Relaxed point defects in Hf5CN4 (R-3m)

Each is one defect in a periodic cell, named by the atoms that it adds and removes. Nearby atoms may have rearranged, and its site needn't be the most stable one. Unless it was free, the lattice is the bulk crystal's, which may come from another functional.

Ge in place of one Hf atom (C9GeHf44N36), relaxed in r2SCAN:
90
Lattice="4.8312 8.3678 0 -9.6623 0 0 0 -1.8595 13.1123" pbc="T T T"
Hf -6.435 0.001 0.004
Hf -3.222 0.001 0.005
Hf 0.003 0.008 0.003
Hf -4.828 2.792 0.016
Hf -3.218 5.579 0.022
Hf 3.224 5.579 0.022
N -8.048 0.933 1.307
N -4.829 0.926 1.318
N -1.609 0.932 1.307
N -6.445 3.717 1.322
N -3.212 3.717 1.322
N 0.003 3.721 1.307
N -4.829 6.514 1.318
N -1.601 6.511 1.314
N 1.607 6.51 1.314
Hf -6.439 1.857 2.588
Hf -3.217 1.857 2.588
Hf 0.003 1.857 2.583
Hf -4.828 4.65 2.597
Hf -1.607 4.651 2.598
Hf 1.612 4.651 2.598
Hf -3.219 7.441 2.584
Hf 0.003 7.439 2.607
Hf 3.224 7.441 2.585
N -6.438 0.001 3.874
N -3.219 0.001 3.874
N 0.003 0.001 3.871
N -4.828 2.793 3.879
N -1.607 2.794 3.873
N 1.612 2.794 3.872
N -3.216 5.578 3.876
N 0.003 5.578 3.89
N 3.221 5.577 3.876
Hf -8.033 0.94 5.23
Hf -1.624 0.94 5.23
Hf 0.003 3.736 5.247
Hf -4.829 6.492 5.23
Hf -1.592 6.502 5.246
Hf 1.598 6.502 5.246
Hf -4.828 0.926 5.269
Hf -6.443 3.721 5.27
Hf -3.214 3.721 5.27
C -8.068 -0.919 6.548
C -1.589 -0.919 6.548
C 0.003 1.842 6.549
C -4.829 -0.923 6.566
C -6.443 1.859 6.561
C -3.214 1.859 6.561
C -1.613 4.647 6.564
C 1.618 4.647 6.564
C -4.828 4.654 6.559
Ge 0.003 0.002 7.507
Hf 0.003 5.583 7.849
Hf -6.439 0.013 7.866
Hf -3.217 0.013 7.866
Hf -4.828 2.788 7.862
Hf -1.616 2.784 7.866
Hf 1.622 2.784 7.867
Hf -3.228 5.578 7.867
Hf 3.233 5.578 7.867
N 0.003 3.715 9.237
N -1.614 6.514 9.236
N 1.62 6.514 9.236
N -4.828 0.936 9.251
N -7.951 0.989 9.315
N -1.706 0.989 9.315
N -6.435 3.719 9.253
N -3.221 3.719 9.253
N -4.828 6.391 9.311
Hf -8.076 -0.911 10.474
Hf -4.828 -0.926 10.527
Hf -1.58 -0.911 10.473
Hf 0.003 1.835 10.479
Hf -1.608 4.649 10.529
Hf 1.613 4.649 10.529
Hf -6.409 1.879 10.564
Hf -3.247 1.879 10.563
Hf -4.828 4.615 10.562
N -6.448 -0.007 11.801
N -3.208 -0.007 11.801
N 0.003 0.003 11.788
N -1.598 2.788 11.803
N 1.603 2.788 11.803
N -3.216 5.592 11.8
N 0.003 5.581 11.8
N 3.222 5.593 11.8
N -4.828 2.792 11.851
Hf -1.605 0.929 13.109
Hf 1.61 0.929 13.109
Hf 0.003 3.724 13.11

Ge in place of one C atom (C8GeHf45N36), relaxed in r2SCAN:
90
Lattice="4.8312 8.3678 0 -9.6623 0 0 0 -1.8595 13.1123" pbc="T T T"
Hf 0 0.003 0.005
Hf -4.831 2.789 0
Hf -1.607 2.789 0
Hf 1.607 2.789 0
Hf -3.221 5.577 0.003
Hf 3.221 5.577 0.003
N -8.051 0.931 1.308
N -4.831 0.931 1.297
N -1.611 0.931 1.308
N -6.436 3.72 1.303
N -3.227 3.72 1.303
N 0 3.717 1.305
N -4.831 6.501 1.302
N -1.612 6.508 1.295
N 1.612 6.508 1.295
Hf -6.436 1.869 2.57
Hf -3.226 1.869 2.57
Hf 0 1.862 2.596
Hf -1.619 4.649 2.567
Hf 1.619 4.649 2.567
Hf -4.831 4.651 2.592
Hf -3.226 7.429 2.567
Hf 0 7.437 2.581
Hf 3.226 7.429 2.567
N -6.412 -0.016 3.839
N -3.25 -0.016 3.839
N 0 -0.023 3.847
N -1.628 2.801 3.847
N 1.628 2.801 3.847
N 0 5.611 3.838
N -4.831 2.793 3.865
N -3.222 5.577 3.864
N 3.222 5.577 3.864
Hf -7.928 0.856 5.156
Hf -1.735 0.856 5.156
Hf 0 3.863 5.156
Hf -4.831 0.934 5.26
Hf -6.442 3.717 5.258
Hf -3.22 3.717 5.258
Hf -4.831 6.506 5.26
Hf -1.615 6.505 5.261
Hf 1.615 6.505 5.261
C -4.831 -0.93 6.556
C -6.425 1.86 6.556
C -3.237 1.86 6.556
Ge 0 1.86 6.556
C -4.831 4.649 6.557
C -1.618 4.664 6.558
C 1.618 4.664 6.558
C -3.214 7.423 6.555
C 3.214 7.423 6.555
Hf -6.442 0.002 7.854
Hf -3.22 0.002 7.854
Hf -4.831 2.785 7.852
Hf -3.216 5.582 7.851
Hf 0 5.58 7.852
Hf 3.216 5.582 7.851
Hf 0 -0.144 7.956
Hf -1.735 2.863 7.956
Hf 1.735 2.863 7.956
N -4.831 0.926 9.247
N -1.609 6.509 9.248
N 1.609 6.509 9.248
N -8.034 0.918 9.265
N -1.628 0.918 9.265
N -6.412 3.735 9.274
N -3.25 3.735 9.274
N 0 3.742 9.266
N -4.831 6.476 9.274
Hf -8.043 -0.93 10.545
Hf -4.831 -0.932 10.52
Hf -1.619 -0.93 10.545
Hf -6.436 1.85 10.542
Hf -3.226 1.85 10.542
Hf 0 1.857 10.516
Hf -4.831 4.65 10.531
Hf -1.606 4.658 10.545
Hf 1.606 4.658 10.545
N -6.436 -0.001 11.809
N -3.227 -0.001 11.809
N 0 0.002 11.807
N -4.831 2.788 11.815
N -1.611 2.788 11.804
N 1.611 2.788 11.804
N -3.22 5.579 11.818
N 0 5.586 11.81
N 3.22 5.579 11.818
Hf -6.441 -1.858 13.109
Hf -3.221 -1.858 13.109
Hf 0 3.717 13.107

Ge in place of one N atom (C9GeHf45N35), relaxed in r2SCAN:
90
Lattice="4.8312 8.3678 0 -9.6623 0 0 0 -1.8595 13.1123" pbc="T T T"
Hf 0 0.001 0.002
N -8.029 0.942 1.266
N -4.831 0.938 1.307
N -1.633 0.942 1.266
N -6.434 3.716 1.306
N -3.228 3.716 1.306
N 0 3.774 1.255
N -4.831 6.478 1.266
N -1.563 6.479 1.257
N 1.563 6.479 1.257
Hf 0 1.983 2.492
Hf -3.114 7.377 2.489
Hf 3.114 7.377 2.489
Hf -6.453 1.853 2.591
Hf -3.209 1.853 2.591
Hf -1.614 4.645 2.585
Hf 1.614 4.645 2.585
Hf -4.831 4.659 2.592
Hf 0 7.442 2.583
N -6.397 -0.002 3.875
N -3.265 -0.002 3.875
Ge 0 0 3.909
N -4.831 2.788 3.866
N -1.631 2.828 3.878
N 1.631 2.828 3.878
N -3.197 5.542 3.874
N 3.197 5.542 3.874
N 0 5.581 3.87
Hf -4.831 0.93 5.275
Hf -6.441 3.719 5.272
Hf -3.221 3.719 5.272
Hf 0 3.712 5.265
Hf -1.617 6.512 5.266
Hf 1.617 6.512 5.266
Hf -7.95 0.987 5.351
Hf -1.712 0.987 5.351
Hf -4.831 6.391 5.351
C -6.412 1.877 6.605
C -3.251 1.877 6.605
C 0 1.877 6.594
C -4.831 4.614 6.606
C -1.607 4.651 6.564
C 1.607 4.651 6.564
C -3.206 7.43 6.594
C 0 7.433 6.562
C 3.206 7.43 6.594
Hf -6.434 -0.004 7.877
Hf -3.228 -0.004 7.877
Hf 0 -0.001 7.86
Hf -4.831 2.791 7.897
Hf -1.611 2.798 7.877
Hf 1.611 2.798 7.877
Hf -3.215 5.577 7.877
Hf 0 5.58 7.852
Hf 3.215 5.577 7.877
N -8.052 0.927 9.245
N -1.61 0.927 9.245
N 0 3.726 9.238
N -4.831 6.51 9.249
N -1.606 6.506 9.243
N 1.606 6.506 9.243
N -4.831 0.922 9.253
N -6.45 3.723 9.254
N -3.213 3.723 9.254
Hf -8.053 -0.929 10.52
Hf -4.831 -0.926 10.524
Hf -1.61 -0.929 10.52
Hf -6.437 1.859 10.524
Hf -3.225 1.859 10.524
Hf 0 1.86 10.517
Hf -4.831 4.646 10.523
Hf -1.61 4.649 10.521
Hf 1.61 4.649 10.521
N -6.443 0 11.795
N -3.22 0 11.795
N 0 -0.002 11.794
N -4.831 2.788 11.799
N -1.612 2.786 11.781
N 1.612 2.786 11.781
N -3.223 5.584 11.794
N 0 5.581 11.781
N 3.223 5.584 11.794
Hf -6.43 -1.856 13.087
Hf -3.232 -1.856 13.087
Hf -8.043 0.936 13.086
Hf -4.831 0.929 13.106
Hf -1.619 0.936 13.086
Hf -6.446 3.709 13.085
Hf -3.217 3.709 13.085
Hf 0 3.719 13.08
